Relaxed structures from a DFT study of Mo(CO)2 adsorbed on Mo(110) precovered with 10.7 N per nm²

They can include metastable forms and reference structures, such as a clean host or a free molecule. Learned potentials proposed many of the starting structures, and made any amorphous part.

A slab (C2Mo65N12O2), relaxed in rev-vdW-DF2 with the first 32 atoms held:
81
Lattice="10.9074 0 0 -3.6358 10.2836 0 0 0 25" pbc="T T F"
Mo 0 0 6
Mo 2.727 0 6
Mo 5.454 0 6
Mo 8.181 0 6
Mo -0.909 2.571 6
Mo 1.818 2.571 6
Mo 4.545 2.571 6
Mo 7.272 2.571 6
Mo -1.818 5.142 6
Mo 0.909 5.142 6
Mo 3.636 5.142 6
Mo 6.363 5.142 6
Mo -2.727 7.713 6
Mo 0 7.713 6
Mo 2.727 7.713 6
Mo 5.454 7.713 6
Mo 0.909 1.285 8.226
Mo 3.636 1.285 8.226
Mo 6.363 1.285 8.226
Mo 9.089 1.285 8.226
Mo 0 3.856 8.226
Mo 2.727 3.856 8.226
Mo 5.454 3.856 8.226
Mo 8.181 3.856 8.226
Mo -0.909 6.427 8.226
Mo 1.818 6.427 8.226
Mo 4.545 6.427 8.226
Mo 7.272 6.427 8.226
Mo -1.818 8.998 8.226
Mo 0.909 8.998 8.226
Mo 3.636 8.998 8.226
Mo 6.363 8.998 8.226
Mo 4.525 2.568 10.443
Mo 7.23 2.566 10.406
Mo 6.358 5.143 10.413
Mo -1.801 5.165 10.401
Mo 0.031 7.682 10.449
Mo 2.738 7.715 10.448
Mo 5.439 7.696 10.439
Mo -3.631 10.28 10.39
Mo 8.222 0.026 10.48
Mo 10.005 2.539 10.52
Mo 1.823 2.588 10.454
Mo 0.916 5.137 10.454
Mo 3.639 5.157 10.495
Mo -2.697 7.738 10.505
Mo -0.952 10.26 10.492
Mo 1.814 10.279 10.53
Mo 8.308 3.826 12.45
Mo 6.26 9.099 12.541
Mo 1.018 1.2 12.578
N 8.357 0.149 12.67
Mo 3.96 1.348 12.71
Mo 2.767 3.771 12.657
Mo -1.026 6.376 12.737
Mo 4.598 6.467 12.705
Mo 7.232 6.456 12.653
Mo 0.41 8.828 12.724
Mo 3.369 8.915 12.698
N -1.079 10.157 12.701
Mo 6.889 1.494 12.767
Mo 0.068 3.843 12.803
Mo 5.511 3.934 12.756
Mo 1.803 6.328 12.806
N 1.845 10.28 12.854
Mo 9.614 1.573 13.518
Mo -2.372 8.713 13.533
N 4.136 2.91 13.796
N 1.492 4.676 13.833
N 0.368 7.295 13.84
N 3.216 7.38 13.802
N 6.978 3.134 13.892
N 5.947 5.581 13.918
N 7.263 10.266 13.963
N 9.504 3.42 14.168
N 8.439 6.923 14.294
Mo 8.037 4.926 14.774
C -1.303 5.264 16.023
C 7.039 4.344 16.463
O -0.42 5.436 16.737
O 6.431 4.023 17.384

A slab (C2Mo65N12O2), relaxed in rev-vdW-DF2 with the first 32 atoms held:
81
Lattice="10.9074 0 0 -3.6358 10.2836 0 0 0 25" pbc="T T F"
Mo 0 0 6
Mo 2.727 0 6
Mo 5.454 0 6
Mo 8.181 0 6
Mo -0.909 2.571 6
Mo 1.818 2.571 6
Mo 4.545 2.571 6
Mo 7.272 2.571 6
Mo -1.818 5.142 6
Mo 0.909 5.142 6
Mo 3.636 5.142 6
Mo 6.363 5.142 6
Mo -2.727 7.713 6
Mo 0 7.713 6
Mo 2.727 7.713 6
Mo 5.454 7.713 6
Mo 0.909 1.285 8.226
Mo 3.636 1.285 8.226
Mo 6.363 1.285 8.226
Mo 9.089 1.285 8.226
Mo 0 3.856 8.226
Mo 2.727 3.856 8.226
Mo 5.454 3.856 8.226
Mo 8.181 3.856 8.226
Mo -0.909 6.427 8.226
Mo 1.818 6.427 8.226
Mo 4.545 6.427 8.226
Mo 7.272 6.427 8.226
Mo -1.818 8.998 8.226
Mo 0.909 8.998 8.226
Mo 3.636 8.998 8.226
Mo 6.363 8.998 8.226
Mo 5.441 0.001 10.42
Mo 1.834 2.604 10.392
Mo 7.29 2.612 10.441
Mo -1.82 5.149 10.437
Mo 6.366 5.131 10.443
Mo 0.904 5.151 10.44
Mo 3.646 5.166 10.413
Mo -0.011 7.669 10.411
Mo 5.44 7.664 10.373
Mo 7.259 10.265 10.413
Mo 8.155 0.018 10.524
Mo 4.585 2.518 10.501
Mo -0.884 2.569 10.494
Mo 8.176 7.719 10.5
Mo 2.7 7.759 10.528
Mo -0.938 10.268 10.564
Mo 2.805 3.868 12.443
Mo 5.979 8.921 12.468
Mo 1.231 1.402 12.598
Mo -0.991 6.422 12.639
Mo 0.522 8.896 12.648
Mo 6.664 1.421 12.692
Mo 8.268 3.876 12.658
Mo 4.48 6.546 12.682
N -0.965 10.255 12.698
N 4.487 10.282 12.742
Mo 9.537 1.425 12.819
Mo 5.461 3.947 12.799
Mo 1.741 6.327 12.829
Mo 7.169 6.374 12.799
Mo 0.122 3.897 12.861
Mo -2.411 8.888 13.024
Mo 3.097 8.896 13.009
Mo 3.998 1.446 13.07
N 10.806 0.014 13.514
N 5.361 0.061 13.549
N 6.899 2.962 13.783
N 5.752 5.599 13.843
N 0.331 7.356 13.782
N 9.648 3.003 13.901
N -2.389 7.23 13.918
N 3.993 3.152 14.05
N 1.594 4.695 13.985
N 3.181 7.289 13.969
Mo 2.209 2.903 14.858
C 2.121 0.976 15.419
O -1.619 10.141 15.741
C 2.712 3.326 16.808
O 3.107 3.535 17.867

A slab (C2Mo65N12O2), relaxed in rev-vdW-DF2 with the first 32 atoms held:
81
Lattice="10.9074 0 0 -3.6358 10.2836 0 0 0 25" pbc="T T F"
Mo 0 0 6
Mo 2.727 0 6
Mo 5.454 0 6
Mo 8.181 0 6
Mo -0.909 2.571 6
Mo 1.818 2.571 6
Mo 4.545 2.571 6
Mo 7.272 2.571 6
Mo -1.818 5.142 6
Mo 0.909 5.142 6
Mo 3.636 5.142 6
Mo 6.363 5.142 6
Mo -2.727 7.713 6
Mo 0 7.713 6
Mo 2.727 7.713 6
Mo 5.454 7.713 6
Mo 0.909 1.285 8.226
Mo 3.636 1.285 8.226
Mo 6.363 1.285 8.226
Mo 9.089 1.285 8.226
Mo 0 3.856 8.226
Mo 2.727 3.856 8.226
Mo 5.454 3.856 8.226
Mo 8.181 3.856 8.226
Mo -0.909 6.427 8.226
Mo 1.818 6.427 8.226
Mo 4.545 6.427 8.226
Mo 7.272 6.427 8.226
Mo -1.818 8.998 8.226
Mo 0.909 8.998 8.226
Mo 3.636 8.998 8.226
Mo 6.363 8.998 8.226
Mo 1.837 2.596 10.439
Mo 7.292 2.612 10.444
Mo 0.903 5.146 10.449
Mo 6.367 5.136 10.434
Mo -1.822 5.154 10.434
Mo 3.641 5.168 10.411
Mo -0.006 7.668 10.395
Mo 5.443 7.663 10.369
Mo 1.807 10.28 10.417
Mo 7.254 10.262 10.417
Mo 8.15 0.013 10.521
Mo 4.587 2.526 10.496
Mo -0.874 2.57 10.491
Mo -2.73 7.721 10.506
Mo 2.697 7.759 10.531
Mo -0.958 10.276 10.557
Mo 2.821 3.893 12.468
Mo 5.969 8.922 12.463
Mo 8.237 3.892 12.639
Mo -1.007 6.432 12.64
Mo 0.519 8.885 12.612
Mo 6.653 1.417 12.713
Mo 4.468 6.556 12.658
N -0.987 10.22 12.661
N 4.47 10.271 12.744
Mo 1.221 1.394 12.757
Mo 9.516 1.423 12.776
Mo 5.456 3.962 12.783
Mo 1.733 6.324 12.839
Mo 7.154 6.383 12.798
Mo 0.095 3.909 12.871
Mo 3.998 1.43 12.984
Mo -2.433 8.888 13.088
Mo 3.084 8.893 13.065
N 5.344 0.044 13.553
N 10.771 0.007 13.556
N 6.888 2.947 13.785
N 5.739 5.603 13.834
N 0.332 7.355 13.778
N 9.582 3.017 13.854
N -2.395 7.215 13.942
N 4.024 3.113 14.003
N 1.594 4.682 13.97
N 3.188 7.279 13.99
Mo 2.129 2.757 14.759
C 2.355 0.855 15.366
O -1.286 10.014 15.69
C 0.467 2.593 16.003
O -0.388 2.419 16.748

A slab (C2Mo65N12O2), relaxed in rev-vdW-DF2 with the first 32 atoms held:
81
Lattice="10.9074 0 0 -3.6358 10.2836 0 0 0 25" pbc="T T F"
Mo 0 0 6
Mo 2.727 0 6
Mo 5.454 0 6
Mo 8.181 0 6
Mo -0.909 2.571 6
Mo 1.818 2.571 6
Mo 4.545 2.571 6
Mo 7.272 2.571 6
Mo -1.818 5.142 6
Mo 0.909 5.142 6
Mo 3.636 5.142 6
Mo 6.363 5.142 6
Mo -2.727 7.713 6
Mo 0 7.713 6
Mo 2.727 7.713 6
Mo 5.454 7.713 6
Mo 0.909 1.285 8.226
Mo 3.636 1.285 8.226
Mo 6.363 1.285 8.226
Mo 9.089 1.285 8.226
Mo 0 3.856 8.226
Mo 2.727 3.856 8.226
Mo 5.454 3.856 8.226
Mo 8.181 3.856 8.226
Mo -0.909 6.427 8.226
Mo 1.818 6.427 8.226
Mo 4.545 6.427 8.226
Mo 7.272 6.427 8.226
Mo -1.818 8.998 8.226
Mo 0.909 8.998 8.226
Mo 3.636 8.998 8.226
Mo 6.363 8.998 8.226
Mo -0.002 0.011 10.44
Mo 4.523 2.534 10.416
Mo 0.914 5.152 10.414
Mo 6.383 5.157 10.418
Mo -2.712 7.76 10.365
Mo 2.738 7.753 10.415
Mo -0.923 10.249 10.41
Mo 1.828 10.274 10.438
Mo 4.547 10.278 10.435
Mo 9.976 2.532 10.454
Mo 1.777 2.614 10.482
Mo 7.247 2.572 10.491
Mo -1.779 5.121 10.531
Mo 0.021 7.671 10.542
Mo 5.464 7.705 10.49
Mo 3.672 5.158 10.569
Mo 3.566 1.24 12.438
Mo 7.701 6.519 12.464
Mo 5.136 3.731 12.631
Mo 2.205 6.526 12.634
Mo 3.73 9.002 12.639
Mo 9.014 1.257 12.662
N -1.73 5.159 12.746
Mo -1.724 8.868 12.694
Mo 0.888 1.185 12.783
Mo 6.262 1.245 12.846
Mo -0.294 3.716 12.754
Mo 7.746 3.725 12.807
N 3.703 5.176 12.772
Mo 1.006 9.072 12.831
Mo 6.486 9.053 12.802
Mo 2.38 3.678 12.881
Mo 5.144 6.542 12.944
Mo -0.336 6.52 13.126
N 6.475 5.146 13.478
N 1.029 5.061 13.555
N -0.539 2.172 13.811
N 2.419 8.066 13.791
N -3.004 9.827 13.839
N 7.648 2.145 13.889
N 5.133 8.169 13.893
N 4.815 0.463 13.991
N 2.36 2.046 14.023
N -0.441 8.153 14.023
Mo 4.072 2.076 14.911
C 4.86 3.767 15.728
O 5.295 4.728 16.203
C 3.997 1.319 16.803
O 3.893 0.886 17.866

A slab (Mo64N12), relaxed in rev-vdW-DF2 with the first 32 atoms held:
76
Lattice="10.9074 0 0 -3.6358 10.2836 0 0 0 25" pbc="T T F"
Mo 0 0 6
Mo 2.727 0 6
Mo 5.454 0 6
Mo 8.181 0 6
Mo -0.909 2.571 6
Mo 1.818 2.571 6
Mo 4.545 2.571 6
Mo 7.272 2.571 6
Mo -1.818 5.142 6
Mo 0.909 5.142 6
Mo 3.636 5.142 6
Mo 6.363 5.142 6
Mo -2.727 7.713 6
Mo 0 7.713 6
Mo 2.727 7.713 6
Mo 5.454 7.713 6
Mo 0.909 1.285 8.226
Mo 3.636 1.285 8.226
Mo 6.363 1.285 8.226
Mo 9.089 1.285 8.226
Mo 0 3.856 8.226
Mo 2.727 3.856 8.226
Mo 5.454 3.856 8.226
Mo 8.181 3.856 8.226
Mo -0.909 6.427 8.226
Mo 1.818 6.427 8.226
Mo 4.545 6.427 8.226
Mo 7.272 6.427 8.226
Mo -1.818 8.998 8.226
Mo 0.909 8.998 8.226
Mo 3.636 8.998 8.226
Mo 6.363 8.998 8.226
Mo 0 0 10.414
Mo 5.453 -0.001 10.42
Mo 1.836 2.621 10.386
Mo 7.287 2.608 10.441
Mo -1.818 5.142 10.431
Mo 6.354 5.128 10.441
Mo 0.916 5.157 10.443
Mo -0.013 7.676 10.431
Mo 5.437 7.662 10.38
Mo 8.179 0.019 10.542
Mo 4.568 2.535 10.498
Mo -0.897 2.572 10.477
Mo 3.635 5.144 10.477
Mo 8.168 7.713 10.48
Mo 2.706 7.751 10.509
Mo -0.916 10.261 10.542
Mo 1.232 1.365 12.491
Mo 6.026 8.916 12.482
Mo 2.755 3.763 12.645
Mo 8.247 3.879 12.643
Mo -0.984 6.411 12.642
Mo 4.507 6.531 12.65
Mo 6.72 1.412 12.717
Mo 0.542 8.875 12.69
Mo 0.072 3.913 12.819
Mo 5.493 3.952 12.779
Mo 1.772 6.338 12.788
Mo 7.192 6.371 12.819
N -0.924 10.278 12.788
N 4.544 10.281 12.779
Mo 4.097 1.399 12.907
Mo 9.594 1.424 12.879
Mo -2.344 8.862 12.898
Mo 3.151 8.891 12.954
N 5.441 0.006 13.537
N 10.896 0.003 13.506
N 6.937 2.946 13.795
N 1.486 4.706 13.845
N 5.777 5.58 13.841
N 0.329 7.342 13.786
N 4.077 2.998 13.9
N 9.636 3.015 13.902
N -2.371 7.266 13.906
N 3.192 7.285 13.924
